Relaxed structures: AuGaGeSe4

In AuGaGeSe4, a fraction x of the Ga atoms was replaced by Al. Every composition used one cell of 14 atoms with 2 of these sites, and the atoms and the lattice relaxed.

AuGaGeSe4 (C2), relaxed in HSE06 (VASP):
{"group": "C2", "cell": {"a": 8.106, "b": 10.698, "c": 5.733, "beta": 134.97}, "sites": [["Au", "2a", 0, 0.9996, 0], ["Ga", "2b", 0, 0.25, 0.5], ["Ge", "2a", 0, 0.5001, 0], ["Se", "4c", 0.2239, 0.6355, 0.9821], ["Se", "4c", 0.2417, 0.3646, 0.4652]]}

AuGaGeSe4 (C2), relaxed in PBEsol (VASP):
{"group": "C2", "cell": {"a": 7.946, "b": 10.687, "c": 5.618, "beta": 134.97}, "sites": [["Au", "2a", 0, 0.9997, 0], ["Ga", "2b", 0, 0.25, 0.5], ["Ge", "2a", 0, 0.5001, 0], ["Se", "4c", 0.2187, 0.6386, 0.4737], ["Se", "4c", 0.2454, 0.8615, 0.9641]]}

AuGaGeSe4 (C2), relaxed in r2SCAN (VASP):
{"group": "C2", "cell": {"a": 8.085, "b": 10.704, "c": 5.717, "beta": 134.99}, "sites": [["Au", "2a", 0, 0.0005, 0], ["Ga", "2b", 0, 0.75, 0.5], ["Ge", "2a", 0, 0.4998, 0], ["Se", "4c", 0.2234, 0.3638, 0.9787], ["Se", "4c", 0.2445, 0.6361, 0.4677]]}

Au2AlGaGe2Se8 (C2), relaxed in PBEsol (VASP):
{"group": "C2", "cell": {"a": 7.963, "b": 10.632, "c": 7.965, "beta": 90.03}, "sites": [["Al", "2a", 0, 0.9993, 0], ["Au", "4c", 0.2477, 0.2503, 0.2471], ["Ga", "2b", 0, 0.5008, 0.5], ["Ge", "4c", 0.2496, 0.2499, 0.7491], ["Se", "4c", 0.0134, 0.8884, 0.2657], ["Se", "4c", 0.0139, 0.3894, 0.7679], ["Se", "4c", 0.2323, 0.1121, 0.5116], ["Se", "4c", 0.2338, 0.61, 0.0154]]}

Au2AlGaGe2Se8 (C2), relaxed in r2SCAN (VASP):
{"group": "C2", "cell": {"a": 8.1, "b": 10.655, "c": 8.098, "beta": 90.0}, "sites": [["Al", "2a", 0, 0.9994, 0], ["Au", "4c", 0.2471, 0.2504, 0.2493], ["Ga", "2b", 0, 0.5005, 0.5], ["Ge", "4c", 0.2499, 0.2499, 0.7499], ["Se", "4c", 0.0161, 0.886, 0.2577], ["Se", "4c", 0.0167, 0.3871, 0.7607], ["Se", "4c", 0.2397, 0.1142, 0.5155], ["Se", "4c", 0.242, 0.6125, 0.0171]]}

AuAlGeSe4 (C2), relaxed in HSE06 (VASP):
{"group": "C2", "cell": {"a": 8.125, "b": 10.598, "c": 5.746, "beta": 134.98}, "sites": [["Al", "2b", 0, 0.25, 0.5], ["Au", "2a", 0, 0.9996, 0], ["Ge", "2a", 0, 0.5001, 0], ["Se", "4c", 0.2259, 0.6365, 0.9872], ["Se", "4c", 0.2386, 0.3636, 0.4643]]}

AuAlGeSe4 (C2), relaxed in PBEsol (VASP):
{"group": "C2", "cell": {"a": 7.98, "b": 10.578, "c": 5.642, "beta": 134.99}, "sites": [["Al", "2b", 0, 0.2501, 0.5], ["Au", "2a", 0, 0.9996, 0], ["Ge", "2a", 0, 0.5002, 0], ["Se", "4c", 0.2205, 0.6394, 0.4724], ["Se", "4c", 0.2483, 0.8607, 0.9685]]}

AuAlGeSe4 (C2), relaxed in r2SCAN (VASP):
{"group": "C2", "cell": {"a": 8.111, "b": 10.607, "c": 5.736, "beta": 134.99}, "sites": [["Al", "2b", 0, 0.7501, 0.5], ["Au", "2a", 0, 0.9994, 0], ["Ge", "2a", 0, 0.5002, 0], ["Se", "4c", 0.2255, 0.363, 0.4665], ["Se", "4c", 0.2411, 0.6371, 0.0153]]}
